Relaxed structures from a DFT study of vanadium (V, which isn't a vacancy) on Ta's site in Ta2O5 (C2/c)

They can include metastable forms and reference structures, such as a clean host or a free molecule. Learned potentials proposed many of the starting structures, and made any amorphous part.

A periodic cell (O120Ta47V, charge +2), relaxed in r2SCAN:
168
Lattice="-12.8228 0 -0.0563 -3.7247 7.3006 -10.7666 -3.7247 -7.3006 -10.7666" pbc="T T T"
O -17.872 -0.291 -20.886
O -7.701 0.585 -20.154
O -10.564 -0.353 -19.566
O -13.075 0.284 -19.036
O -16.003 -0.165 -18.834
O -12.076 -2.077 -18.191
O -18.479 0.33 -18.184
Ta -10.232 -1.193 -17.6
Ta -16.693 1.159 -17.567
O -14.905 1.923 -17.584
O -8.46 -0.489 -17.523
Ta -13.123 1.254 -17.472
Ta -6.677 -1.181 -17.44
O -17.657 -2.082 -16.886
O -11.254 0.356 -16.875
O -17.614 2.774 -16.835
O -13.774 -0.255 -16.353
O -7.301 2.113 -16.383
O -7.342 -2.696 -16.295
O -10.209 2.732 -16.053
O -10.236 -2.151 -16.024
O -16.609 0.249 -16.006
O -12.75 -2.76 -15.501
O -6.321 -0.352 -15.461
O -12.731 2.097 -15.529
Ta -10.884 1.228 -14.963
Ta -10.91 -3.654 -14.923
Ta -17.338 -1.272 -14.917
O -9.115 0.511 -14.854
Ta -17.229 3.615 -14.919
O -9.142 -4.369 -14.82
O -15.546 -1.956 -14.845
Ta -13.79 -1.223 -14.791
Ta -7.334 1.202 -14.757
O -15.487 2.905 -14.838
Ta -13.711 3.645 -14.783
Ta -7.364 -3.667 -14.742
O -11.912 -0.332 -14.191
O -5.492 2.1 -14.168
O -11.916 4.542 -14.191
O -5.512 -2.803 -14.137
O -14.416 0.274 -13.655
O -7.999 2.718 -13.659
O -14.444 5.151 -13.686
O -14.434 -4.617 -13.612
O -8.014 -2.163 -13.616
O -17.322 -5.145 -13.369
O -17.324 -0.283 -13.365
O -10.909 2.182 -13.379
O -17.305 4.606 -13.374
O -10.918 -2.687 -13.34
O -7.008 -4.521 -12.772
O -13.423 -2.086 -12.825
O -7.002 0.357 -12.809
O -13.407 2.802 -12.827
O -7.001 5.221 -12.813
Ta -11.537 -1.104 -12.329
Ta -11.581 -6.064 -12.25
Ta -5.168 -3.647 -12.197
O -9.779 -0.458 -12.166
Ta -5.162 1.242 -12.212
O -16.21 1.954 -12.192
Ta -11.564 3.676 -12.246
O -9.79 4.382 -12.16
Ta -5.168 6.108 -12.212
O -9.808 -5.346 -12.127
Ta -14.406 -3.583 -12.09
O -16.204 -2.961 -12.146
Ta -7.993 -1.195 -12.052
Ta -14.431 1.26 -12.093
Ta -8.015 3.663 -12.071
Ta -14.448 6.094 -12.122
Ta -8.034 -6.047 -12.033
O -6.177 -2.085 -11.473
O -12.584 0.368 -11.522
O -6.177 2.79 -11.481
O -12.599 5.239 -11.493
O -12.63 -4.525 -11.434
O -15.1 -0.244 -10.972
O -8.685 2.169 -10.956
O -15.091 4.623 -10.967
O -15.134 -5.244 -10.927
O -8.697 -2.693 -10.937
O -8.691 7.037 -10.941
O -11.606 -7.026 -10.68
O -11.541 -2.054 -10.669
O -11.57 2.72 -10.676
O -5.152 -4.6 -10.617
O -5.167 0.281 -10.639
O -5.167 5.158 -10.634
O -14.096 -2.755 -10.167
O -7.664 -5.214 -10.095
O -7.673 -0.338 -10.11
O -14.082 2.105 -10.146
O -7.676 4.527 -10.121
Ta -12.199 -3.468 -9.653
V -15.136 -6.215 -9.575
Ta -12.247 1.218 -9.554
Ta -12.224 6.052 -9.575
Ta -5.846 -6.099 -9.53
O -10.504 -4.352 -9.473
Ta -5.833 -1.219 -9.524
O -10.469 0.512 -9.468
Ta -5.833 3.643 -9.527
Ta -8.708 -3.656 -9.367
O -4.055 -1.932 -9.441
Ta -15.122 -1.185 -9.394
Ta -8.694 1.213 -9.377
O -4.055 2.936 -9.448
Ta -15.108 3.646 -9.399
O -10.469 5.366 -9.444
Ta -8.675 6.068 -9.37
O -6.852 -2.78 -8.799
O -13.26 -0.332 -8.815
O -6.85 2.096 -8.79
O -13.262 4.55 -8.811
O -13.677 -5.015 -8.677
O -15.075 -4.611 -8.412
O -9.362 -2.154 -8.262
O -9.359 2.712 -8.255
O -2.956 0.292 -8.227
O -2.959 5.137 -8.231
O -5.844 -5.161 -7.957
O -12.264 -2.684 -7.99
O -12.247 2.183 -7.989
O -5.846 4.601 -7.954
O -5.835 -0.266 -7.948
O -14.756 -2.075 -7.456
O -14.756 2.791 -7.455
O -8.333 -4.507 -7.425
O -8.343 0.359 -7.427
Ta -6.503 -3.624 -6.869
O -4.633 -3.058 -6.885
Ta -12.909 -1.175 -6.858
Ta -12.917 3.683 -6.863
O -11.131 -0.486 -6.775
Ta -6.507 1.254 -6.848
O -11.143 4.394 -6.776
Ta -9.352 -1.181 -6.692
O -4.728 1.956 -6.746
Ta -9.368 3.681 -6.688
Ta -2.953 1.263 -6.65
Ta -2.853 -3.575 -6.507
O -7.492 -2.075 -6.119
O -13.933 0.354 -6.134
O -7.529 2.792 -6.094
O -10.011 -2.699 -5.587
O -10.04 2.184 -5.558
O -3.617 -0.266 -5.545
O -12.927 -2.166 -5.295
O -6.508 0.291 -5.272
O -12.922 2.71 -5.295
O -2.618 -2.788 -4.758
O -9.012 -0.337 -4.742
O -2.612 2.088 -4.709
Ta -7.168 -1.21 -4.167
Ta -13.585 1.209 -4.184
O -5.393 -1.933 -4.093
O -11.813 0.494 -4.096
Ta -10.041 1.203 -4.002
Ta -3.646 -1.166 -3.942
O -1.789 -0.344 -3.399
O -8.206 2.104 -3.398
O -4.32 0.298 -2.864
O -7.17 -0.256 -2.586
O -9.691 0.346 -2.049
O -12.493 -0.482 -1.414
O -2.456 0.355 -0.707

A periodic cell (O120Ta47V, charge -2, atomic moments summing to 1.8 μB), relaxed in r2SCAN:
168
Lattice="-12.8228 0 -0.0563 -3.7247 7.3006 -10.7666 -3.7247 -7.3006 -10.7666" pbc="T T T"
O -17.771 -0.406 -20.928
O -7.78 0.488 -20.183
O -10.578 -0.362 -19.533
O -13.099 0.258 -18.987
O -15.975 -0.284 -18.731
O -12.082 -2.097 -18.18
O -18.479 0.335 -18.187
Ta -16.677 1.235 -17.653
Ta -10.249 -1.184 -17.613
O -8.469 -0.493 -17.507
O -14.885 1.928 -17.516
Ta -6.686 -1.177 -17.441
Ta -13.116 1.23 -17.41
O -17.667 -2.092 -16.895
O -11.254 0.343 -16.854
O -17.671 2.782 -16.88
O -7.344 -2.698 -16.304
O -13.754 -0.279 -16.293
O -7.357 2.163 -16.292
O -16.662 0.27 -16.059
O -10.25 -2.17 -16.043
O -10.244 2.696 -16.02
O -12.751 -2.799 -15.5
O -6.352 -0.35 -15.469
O -12.756 2.092 -15.482
Ta -17.321 -1.224 -14.958
Ta -10.894 -3.67 -14.923
O -15.555 -1.951 -14.854
Ta -10.929 1.2 -14.906
Ta -17.341 3.633 -14.944
O -9.121 -4.377 -14.837
O -9.142 0.493 -14.822
O -15.557 2.933 -14.837
Ta -7.345 -3.657 -14.737
Ta -13.77 -1.272 -14.721
Ta -7.369 1.192 -14.729
Ta -13.791 3.659 -14.723
O -5.517 -2.778 -14.155
O -11.935 -0.349 -14.181
O -11.91 4.505 -14.172
O -5.52 2.08 -14.146
O -14.416 -4.6 -13.661
O -8.031 -2.169 -13.614
O -14.452 0.256 -13.631
O -8.024 2.701 -13.606
O -14.406 5.134 -13.603
O -17.322 -5.132 -13.38
O -10.892 -2.716 -13.351
O -17.332 -0.275 -13.375
O -17.33 4.59 -13.365
O -10.91 2.153 -13.332
O -7.008 -4.521 -12.789
O -13.406 -2.096 -12.815
O -7.022 0.342 -12.779
O -13.42 2.764 -12.801
O -7.014 5.211 -12.774
Ta -11.567 -6.066 -12.234
O -9.793 -5.356 -12.157
Ta -5.176 -3.626 -12.197
O -16.223 -2.927 -12.155
Ta -11.632 -1.241 -12.227
O -9.829 -0.508 -12.158
Ta -5.181 1.224 -12.205
O -16.225 1.928 -12.161
Ta -11.58 3.667 -12.222
Ta -5.171 6.098 -12.201
Ta -14.445 1.225 -12.068
O -9.801 4.368 -12.133
Ta -8.02 -6.057 -12.027
Ta -14.496 -3.759 -11.989
Ta -8.069 -1.2 -12.043
Ta -8.027 3.667 -12.036
Ta -14.446 6.151 -12.013
O -12.557 -4.519 -11.487
O -6.192 -2.086 -11.462
O -12.607 0.34 -11.484
O -6.19 2.773 -11.463
O -12.583 5.193 -11.501
O -15.076 -5.183 -10.962
O -15.121 4.577 -10.969
O -8.703 -2.693 -10.919
O -15.112 -0.272 -10.945
O -8.699 2.157 -10.925
O -8.692 7.034 -10.925
O -11.55 -7.029 -10.666
O -11.579 2.692 -10.654
O -5.185 -4.595 -10.636
O -11.575 -2.162 -10.646
O -5.177 0.263 -10.634
O -5.172 5.128 -10.632
O -7.712 -5.201 -10.123
O -14.085 -2.781 -10.121
O -7.688 -0.348 -10.101
O -14.094 2.079 -10.121
O -7.684 4.516 -10.095
Ta -12.292 6.088 -9.554
Ta -5.739 -6.154 -9.524
Ta -12.254 -3.695 -9.53
Ta -5.848 -1.249 -9.525
Ta -12.252 1.191 -9.547
Ta -5.848 3.632 -9.512
O -10.479 5.369 -9.473
O -10.47 -4.379 -9.446
Ta -8.689 -3.696 -9.359
O -4.067 -1.943 -9.423
Ta -15.108 -1.251 -9.382
O -10.476 0.485 -9.448
Ta -8.701 1.191 -9.354
O -4.07 2.92 -9.424
Ta -15.116 3.628 -9.396
Ta -8.72 6.071 -9.351
V -15.053 -6.089 -9.311
O -13.22 -5.201 -8.78
O -6.862 -2.781 -8.778
O -13.27 -0.349 -8.804
O -6.86 2.08 -8.782
O -13.271 4.504 -8.806
O -2.956 -4.597 -8.226
O -9.368 -2.166 -8.237
O -2.956 0.263 -8.214
O -9.368 2.701 -8.249
O -2.959 5.126 -8.224
O -12.243 -2.695 -7.97
O -5.847 -0.273 -7.959
O -12.257 2.154 -7.975
O -5.849 -5.141 -7.942
O -5.841 4.585 -7.941
O -8.376 -4.53 -7.411
O -14.761 -2.084 -7.443
O -8.351 0.345 -7.415
O -14.766 2.773 -7.44
Ta -12.912 -1.207 -6.861
Ta -12.928 3.668 -6.869
Ta -6.495 -3.672 -6.847
O -11.142 -0.497 -6.757
Ta -6.511 1.225 -6.834
O -11.147 4.365 -6.771
Ta -2.96 -3.661 -6.69
O -4.745 -2.927 -6.739
Ta -9.359 -1.217 -6.669
O -4.733 1.932 -6.745
Ta -9.372 3.66 -6.672
Ta -2.956 1.227 -6.646
O -7.536 -2.097 -6.094
O -13.94 0.344 -6.121
O -7.525 2.77 -6.104
O -10.034 2.148 -5.578
O -10.053 -2.7 -5.544
O -3.629 -0.27 -5.529
O -12.925 -2.165 -5.285
O -6.504 0.26 -5.269
O -12.928 2.7 -5.298
O -2.612 -2.774 -4.676
O -9.014 -0.348 -4.72
O -2.612 2.086 -4.703
Ta -7.194 -1.248 -4.155
Ta -13.593 1.196 -4.177
O -5.408 -1.943 -4.053
O -11.817 0.493 -4.085
Ta -3.636 -1.24 -3.96
Ta -10.042 1.214 -3.982
O -1.784 -0.348 -3.377
O -8.184 2.081 -3.422
O -4.282 0.262 -2.832
O -7.182 -0.278 -2.585
O -9.685 0.351 -2.048
O -12.499 -0.49 -1.417
O -2.454 0.343 -0.687

A periodic cell (O120Ta47V, charge -3, atomic moments summing to 2.7 μB), relaxed in r2SCAN:
168
Lattice="-12.8228 0 -0.0563 -3.7247 7.3006 -10.7666 -3.7247 -7.3006 -10.7666" pbc="T T T"
O -7.816 0.472 -20.193
O -10.593 -0.366 -19.53
O -13.111 0.254 -18.983
O -15.975 -0.29 -18.73
O -12.086 -2.102 -18.175
O -18.48 0.314 -18.11
Ta -16.705 1.228 -17.664
Ta -10.253 -1.183 -17.613
O -8.477 -0.492 -17.498
O -14.897 1.914 -17.502
Ta -6.698 -1.186 -17.428
Ta -13.134 1.229 -17.406
O -17.67 -2.102 -16.885
O -11.257 0.342 -16.851
O -17.67 2.785 -16.867
O -7.349 -2.706 -16.294
O -13.751 -0.284 -16.284
O -7.364 2.162 -16.277
O -16.659 0.268 -16.05
O -10.253 -2.174 -16.044
O -10.247 2.694 -16.016
O -12.753 -2.805 -15.498
O -12.761 2.091 -15.477
O -6.358 -0.361 -15.45
Ta -17.317 -1.219 -14.959
Ta -10.897 -3.673 -14.919
Ta -10.926 1.196 -14.909
Ta -17.343 3.63 -14.94
O -9.123 -4.382 -14.834
O -15.554 -1.958 -14.85
O -9.144 0.488 -14.816
O -15.559 2.933 -14.825
Ta -7.346 -3.665 -14.727
Ta -13.772 -1.279 -14.709
Ta -7.368 1.188 -14.725
Ta -13.791 3.656 -14.717
O -5.522 -2.779 -14.152
O -11.933 -0.348 -14.182
O -11.909 4.499 -14.17
O -5.521 2.078 -14.136
O -14.425 -4.601 -13.67
O -8.036 -2.172 -13.609
O -14.457 0.257 -13.628
O -8.028 2.696 -13.595
O -14.399 5.129 -13.596
O -17.325 -5.133 -13.378
O -10.888 -2.717 -13.35
O -17.332 -0.276 -13.368
O -17.334 4.592 -13.36
O -10.909 2.147 -13.33
O -7.015 -4.525 -12.789
O -13.396 -2.085 -12.823
O -7.023 0.339 -12.768
O -13.42 2.759 -12.795
O -7.017 5.212 -12.766
Ta -11.577 -6.067 -12.226
O -9.799 -5.358 -12.157
Ta -5.168 -3.62 -12.199
O -16.239 -2.904 -12.164
Ta -11.639 -1.245 -12.226
O -9.831 -0.509 -12.153
Ta -5.181 1.219 -12.2
O -16.226 1.927 -12.152
Ta -11.578 3.658 -12.219
Ta -5.167 6.101 -12.194
Ta -14.445 1.222 -12.062
O -9.8 4.366 -12.13
Ta -8.026 -6.057 -12.026
Ta -14.514 -3.776 -11.976
Ta -8.072 -1.202 -12.039
Ta -8.025 3.667 -12.03
Ta -14.444 6.147 -12.002
O -12.554 -4.521 -11.485
O -6.198 -2.085 -11.457
O -12.609 0.342 -11.479
O -6.19 2.771 -11.457
O -12.576 5.181 -11.504
O -15.097 -5.158 -10.986
O -15.124 4.573 -10.964
O -8.708 -2.696 -10.914
O -15.111 -0.274 -10.938
O -8.701 2.155 -10.919
O -8.698 7.029 -10.925
O -11.537 -7.036 -10.665
O -5.192 -4.592 -10.639
O -11.577 -2.16 -10.646
O -5.179 0.261 -10.626
O -11.576 2.688 -10.648
O -5.172 5.123 -10.629
O -14.013 6.864 -10.174
O -7.726 -5.202 -10.122
O -14.087 -2.78 -10.116
O -7.69 -0.352 -10.093
O -14.095 2.078 -10.116
O -7.684 4.513 -10.089
Ta -12.288 6.081 -9.553
Ta -5.749 -6.154 -9.529
Ta -12.259 -3.699 -9.528
Ta -5.849 -1.255 -9.521
Ta -12.255 1.188 -9.542
Ta -5.847 3.63 -9.509
O -10.474 5.354 -9.468
O -10.473 -4.381 -9.442
Ta -8.697 -3.698 -9.353
O -4.069 -1.947 -9.421
Ta -15.108 -1.261 -9.376
O -10.478 0.48 -9.443
Ta -8.703 1.188 -9.35
O -4.072 2.914 -9.421
Ta -15.117 3.628 -9.387
V -15.055 -6.133 -9.286
Ta -8.722 6.072 -9.348
O -13.203 -5.195 -8.779
O -6.865 -2.784 -8.778
O -13.272 -0.349 -8.802
O -6.861 2.078 -8.778
O -13.273 4.496 -8.8
O -2.958 -4.601 -8.193
O -9.37 -2.166 -8.231
O -2.96 0.26 -8.211
O -9.372 2.696 -8.245
O -2.962 5.119 -8.218
O -12.239 -2.693 -7.966
O -5.848 -0.275 -7.956
O -12.257 2.151 -7.97
O -5.854 -5.144 -7.936
O -5.841 4.585 -7.939
O -8.385 -4.533 -7.405
O -14.755 -2.075 -7.439
O -8.353 0.342 -7.41
O -14.769 2.766 -7.435
Ta -12.916 -1.216 -6.858
Ta -12.933 3.668 -6.864
Ta -6.494 -3.678 -6.849
O -11.144 -0.496 -6.753
Ta -6.513 1.223 -6.831
O -11.151 4.363 -6.765
Ta -2.963 -3.66 -6.683
O -4.753 -2.924 -6.735
Ta -9.363 -1.217 -6.66
O -4.735 1.929 -6.742
Ta -9.376 3.656 -6.667
Ta -2.957 1.22 -6.641
O -7.538 -2.101 -6.091
O -13.943 0.341 -6.116
O -7.526 2.768 -6.104
O -10.034 2.141 -5.577
O -10.057 -2.703 -5.54
O -3.631 -0.276 -5.526
O -12.926 -2.164 -5.277
O -6.504 0.257 -5.267
O -12.928 2.692 -5.295
O -2.612 -2.771 -4.654
O -9.017 -0.351 -4.718
O -2.614 2.08 -4.699
Ta -7.199 -1.251 -4.151
Ta -13.595 1.191 -4.173
O -11.821 0.482 -4.085
O -5.412 -1.947 -4.049
Ta -3.64 -1.244 -3.953
Ta -10.052 1.219 -3.97
O -1.788 -0.348 -3.371
O -8.185 2.079 -3.423
O -4.291 0.261 -2.831
O -7.183 -0.278 -2.586
O -9.685 0.349 -2.045
O -12.496 -0.492 -1.416
O -2.465 0.339 -0.696

A periodic cell (O120Ta47V, charge -1, atomic moments summing to 0.9 μB), relaxed in r2SCAN:
168
Lattice="-12.8228 0 -0.0563 -3.7247 7.3006 -10.7666 -3.7247 -7.3006 -10.7666" pbc="T T T"
O -17.795 -0.367 -20.915
O -7.727 0.526 -20.168
O -10.563 -0.352 -19.544
O -13.086 0.277 -19.003
O -15.968 -0.279 -18.731
O -12.082 -2.085 -18.182
O -18.481 0.354 -18.222
Ta -16.676 1.232 -17.661
Ta -10.24 -1.181 -17.61
Ta -6.672 -1.158 -17.45
O -8.462 -0.485 -17.512
O -14.885 1.938 -17.542
Ta -13.107 1.256 -17.439
O -17.664 -2.079 -16.901
O -11.259 0.35 -16.858
O -17.665 2.786 -16.884
O -7.337 -2.682 -16.304
O -13.768 -0.263 -16.326
O -7.352 2.163 -16.3
O -16.661 0.278 -16.069
O -10.245 -2.158 -16.039
O -10.238 2.703 -16.028
O -12.75 -2.777 -15.496
O -6.342 -0.341 -15.474
O -12.758 2.098 -15.49
Ta -17.319 -1.22 -14.957
Ta -10.897 -3.662 -14.921
O -15.545 -1.936 -14.852
Ta -10.918 1.206 -14.917
Ta -17.329 3.633 -14.948
O -9.122 -4.361 -14.832
Ta -13.766 -1.23 -14.765
O -9.138 0.499 -14.82
O -15.548 2.936 -14.844
Ta -7.341 -3.651 -14.747
Ta -7.36 1.2 -14.734
Ta -13.78 3.658 -14.735
O -5.504 -2.773 -14.152
O -11.93 -0.347 -14.174
O -11.914 4.519 -14.174
O -5.516 2.087 -14.147
O -14.436 -4.62 -13.609
O -8.018 -2.16 -13.616
O -14.436 0.264 -13.636
O -8.022 2.702 -13.607
O -14.414 5.141 -13.605
O -17.314 -5.135 -13.38
O -17.321 -0.266 -13.378
O -17.324 4.598 -13.374
O -10.909 -2.697 -13.349
O -10.912 2.165 -13.343
O -6.996 -4.515 -12.789
O -13.426 -2.097 -12.808
O -7.006 0.347 -12.781
O -13.417 2.776 -12.804
O -7.007 5.214 -12.781
Ta -11.561 -6.069 -12.235
Ta -5.165 -3.639 -12.198
Ta -11.57 -1.199 -12.224
Ta -5.168 1.236 -12.204
O -16.212 1.938 -12.163
Ta -11.578 3.675 -12.224
Ta -5.164 6.1 -12.203
O -9.788 -5.354 -12.149
Ta -14.407 -3.631 -12.056
O -16.195 -2.962 -12.139
O -9.797 -0.491 -12.132
Ta -14.435 1.235 -12.069
O -9.799 4.375 -12.136
Ta -8.009 -6.057 -12.032
Ta -8.022 -1.202 -12.043
Ta -8.023 3.674 -12.041
Ta -14.444 6.143 -12.022
O -12.588 -4.522 -11.49
O -6.175 -2.084 -11.464
O -12.593 0.345 -11.49
O -6.184 2.78 -11.462
O -12.59 5.208 -11.496
O -15.099 -0.274 -10.954
O -15.116 4.589 -10.963
O -15.058 -5.179 -10.869
O -8.687 -2.699 -10.93
O -8.693 2.165 -10.926
O -8.685 7.038 -10.93
O -11.558 -7.018 -10.665
O -11.584 -2.17 -10.666
O -11.578 2.701 -10.658
O -5.164 -4.604 -10.637
O -5.168 0.269 -10.635
O -5.167 5.136 -10.631
O -7.671 -5.206 -10.109
O -14.087 -2.787 -10.121
O -7.675 -0.345 -10.097
O -14.091 2.083 -10.125
O -7.684 4.523 -10.096
Ta -12.3 6.098 -9.556
Ta -5.737 -6.145 -9.512
O -10.463 -4.375 -9.456
Ta -12.247 -3.692 -9.53
Ta -5.835 -1.238 -9.517
O -10.472 0.491 -9.452
Ta -12.249 1.2 -9.544
Ta -5.843 3.638 -9.514
O -10.486 5.391 -9.472
V -15.07 -6.027 -9.402
Ta -8.677 -3.691 -9.371
O -4.059 -1.941 -9.424
Ta -15.105 -1.241 -9.383
Ta -8.696 1.197 -9.358
O -4.068 2.924 -9.424
Ta -15.113 3.633 -9.392
Ta -8.716 6.076 -9.36
O -13.244 -5.207 -8.803
O -6.849 -2.778 -8.782
O -13.265 -0.346 -8.809
O -6.857 2.088 -8.779
O -13.272 4.517 -8.808
O -2.945 -4.619 -8.228
O -9.357 -2.168 -8.249
O -2.952 0.267 -8.218
O -9.368 2.7 -8.241
O -2.961 5.129 -8.221
O -12.239 -2.699 -7.975
O -5.837 -0.265 -7.951
O -12.252 2.165 -7.975
O -5.84 -5.139 -7.947
O -5.843 4.596 -7.942
O -8.358 -4.516 -7.414
O -14.754 -2.089 -7.449
O -8.348 0.347 -7.413
O -14.762 2.777 -7.442
Ta -12.915 -1.202 -6.862
Ta -12.925 3.678 -6.867
Ta -6.491 -3.649 -6.845
O -11.139 -0.495 -6.77
Ta -6.509 1.236 -6.833
O -11.146 4.375 -6.77
Ta -2.946 -3.664 -6.69
O -4.728 -2.931 -6.747
Ta -9.36 -1.212 -6.682
O -4.732 1.942 -6.742
Ta -9.37 3.673 -6.676
Ta -2.955 1.235 -6.648
O -7.522 -2.09 -6.096
O -13.936 0.347 -6.126
O -7.527 2.783 -6.097
O -10.041 -2.695 -5.551
O -3.625 -0.265 -5.532
O -10.036 2.173 -5.549
O -12.922 -2.161 -5.29
O -6.509 0.27 -5.266
O -12.926 2.706 -5.298
O -2.61 -2.776 -4.697
O -9.018 -0.344 -4.728
O -2.607 2.091 -4.707
Ta -7.179 -1.244 -4.155
Ta -13.59 1.199 -4.182
O -5.401 -1.94 -4.057
O -11.812 0.496 -4.089
Ta -3.623 -1.238 -3.966
Ta -10.033 1.192 -3.987
O -1.781 -0.346 -3.384
O -8.195 2.095 -3.417
O -4.278 0.267 -2.835
O -7.178 -0.267 -2.588
O -9.684 0.352 -2.046
O -12.495 -0.481 -1.412
O -2.441 0.347 -0.69

A periodic cell (O120Ta47V, charge +1, atomic moments summing to 0.9 μB), relaxed in r2SCAN:
168
Lattice="-12.8228 0 -0.0563 -3.7247 7.3006 -10.7666 -3.7247 -7.3006 -10.7666" pbc="T T T"
O -17.846 -0.257 -20.851
O -7.662 0.562 -20.184
O -10.549 -0.341 -19.556
O -13.073 0.275 -19.014
O -15.953 -0.271 -18.741
O -12.071 -2.082 -18.182
O -18.466 0.328 -18.226
Ta -16.659 1.227 -17.661
Ta -10.233 -1.19 -17.596
O -14.873 1.938 -17.551
O -8.456 -0.478 -17.521
Ta -6.678 -1.172 -17.43
Ta -13.094 1.248 -17.447
O -17.665 -2.092 -16.89
O -11.252 0.348 -16.857
O -17.657 2.773 -16.885
O -7.342 -2.685 -16.291
O -13.762 -0.263 -16.336
O -7.348 2.156 -16.299
O -16.652 0.264 -16.077
O -10.232 -2.159 -16.029
O -10.231 2.701 -16.032
O -12.744 -2.774 -15.494
O -6.334 -0.339 -15.472
O -12.751 2.095 -15.496
Ta -10.9 -3.663 -14.915
Ta -17.307 -1.224 -14.948
Ta -10.911 1.203 -14.912
Ta -17.319 3.628 -14.947
O -9.124 -4.369 -14.821
O -15.536 -1.94 -14.848
Ta -13.761 -1.226 -14.773
O -9.135 0.493 -14.816
O -15.539 2.931 -14.849
Ta -13.766 3.64 -14.754
Ta -7.347 -3.659 -14.735
Ta -7.36 1.197 -14.722
O -11.925 -0.345 -14.17
O -11.928 4.533 -14.17
O -5.501 -2.773 -14.145
O -5.516 2.091 -14.146
O -14.439 -4.627 -13.594
O -8.014 -2.166 -13.608
O -14.429 0.267 -13.642
O -8.025 2.701 -13.61
O -14.44 5.146 -13.627
O -17.31 -5.134 -13.378
O -17.313 -0.26 -13.377
O -17.317 4.598 -13.379
O -10.91 -2.698 -13.344
O -10.915 2.177 -13.345
O -6.991 -4.522 -12.783
O -13.427 -2.095 -12.81
O -7.001 0.343 -12.781
O -13.421 2.787 -12.807
O -7.003 5.207 -12.788
Ta -11.561 -6.067 -12.24
Ta -5.157 -3.634 -12.204
Ta -11.56 -1.196 -12.223
Ta -5.162 1.238 -12.198
O -16.207 1.944 -12.162
Ta -11.582 3.681 -12.227
Ta -5.165 6.094 -12.205
O -9.787 -5.359 -12.132
Ta -14.393 -3.603 -12.067
O -16.189 -2.961 -12.135
O -9.791 -0.491 -12.126
Ta -14.433 1.236 -12.076
O -9.803 4.38 -12.134
Ta -14.448 6.125 -12.069
Ta -8.006 -6.066 -12.043
Ta -8.014 -1.202 -12.038
Ta -8.027 3.67 -12.041
O -12.611 -4.535 -11.486
O -6.171 -2.093 -11.46
O -12.591 0.346 -11.491
O -6.182 2.781 -11.461
O -12.61 5.231 -11.477
O -15.098 -0.271 -10.957
O -8.679 -2.709 -10.928
O -8.691 2.167 -10.926
O -15.104 4.638 -10.932
O -8.681 7.036 -10.928
O -15.095 -5.174 -10.835
O -11.584 -7.025 -10.663
O -11.589 -2.182 -10.671
O -11.583 2.709 -10.662
O -5.142 -4.61 -10.638
O -5.162 0.266 -10.633
O -5.162 5.14 -10.629
O -7.638 -5.218 -10.093
O -14.088 -2.795 -10.124
O -7.672 -0.347 -10.095
O -14.089 2.094 -10.129
O -7.678 4.525 -10.098
Ta -12.244 1.2 -9.55
Ta -12.247 6.076 -9.55
Ta -5.787 -6.107 -9.518
O -10.458 -4.383 -9.457
Ta -12.242 -3.697 -9.536
Ta -5.832 -1.235 -9.512
O -10.471 0.494 -9.453
Ta -5.84 3.635 -9.514
O -10.475 5.377 -9.455
V -15.105 -6.093 -9.436
Ta -8.676 -3.68 -9.362
O -4.055 -1.947 -9.423
Ta -15.108 -1.236 -9.389
Ta -8.691 1.199 -9.358
O -4.062 2.924 -9.428
Ta -15.113 3.633 -9.385
Ta -8.689 6.073 -9.359
O -13.266 -5.221 -8.818
O -6.843 -2.781 -8.777
O -13.265 -0.346 -8.809
O -6.853 2.091 -8.776
O -13.271 4.537 -8.804
O -2.873 -4.689 -8.225
O -9.352 -2.176 -8.246
O -2.949 0.258 -8.211
O -9.362 2.701 -8.239
O -2.962 5.118 -8.205
O -5.816 -5.14 -7.958
O -12.243 -2.705 -7.98
O -12.251 2.174 -7.984
O -5.834 -0.266 -7.945
O -5.84 4.603 -7.946
O -14.75 -2.114 -7.456
O -8.331 -4.523 -7.416
O -8.346 0.345 -7.412
O -14.755 2.773 -7.446
Ta -12.911 -1.202 -6.867
Ta -12.913 3.671 -6.86
Ta -6.497 -3.631 -6.831
O -4.712 -2.954 -6.767
O -11.138 -0.496 -6.773
Ta -6.508 1.237 -6.83
O -11.139 4.377 -6.768
Ta -2.938 -3.681 -6.683
Ta -9.359 -1.203 -6.682
O -4.729 1.944 -6.739
Ta -9.36 3.674 -6.675
Ta -2.958 1.235 -6.644
O -7.516 -2.088 -6.094
O -13.936 0.338 -6.124
O -7.524 2.782 -6.09
O -10.032 -2.696 -5.556
O -3.623 -0.266 -5.531
O -10.036 2.176 -5.547
O -12.921 -2.172 -5.3
O -6.51 0.272 -5.26
O -12.92 2.696 -5.298
O -2.609 -2.787 -4.723
O -9.019 -0.343 -4.73
O -2.603 2.091 -4.705
Ta -7.177 -1.236 -4.151
Ta -13.587 1.194 -4.176
O -5.402 -1.944 -4.062
O -11.81 0.492 -4.087
Ta -3.623 -1.247 -3.971
Ta -10.033 1.196 -3.991
O -1.784 -0.349 -3.388
O -8.197 2.093 -3.405
O -4.282 0.259 -2.84
O -7.177 -0.267 -2.578
O -9.688 0.349 -2.036
O -12.496 -0.478 -1.407
O -2.437 0.344 -0.69
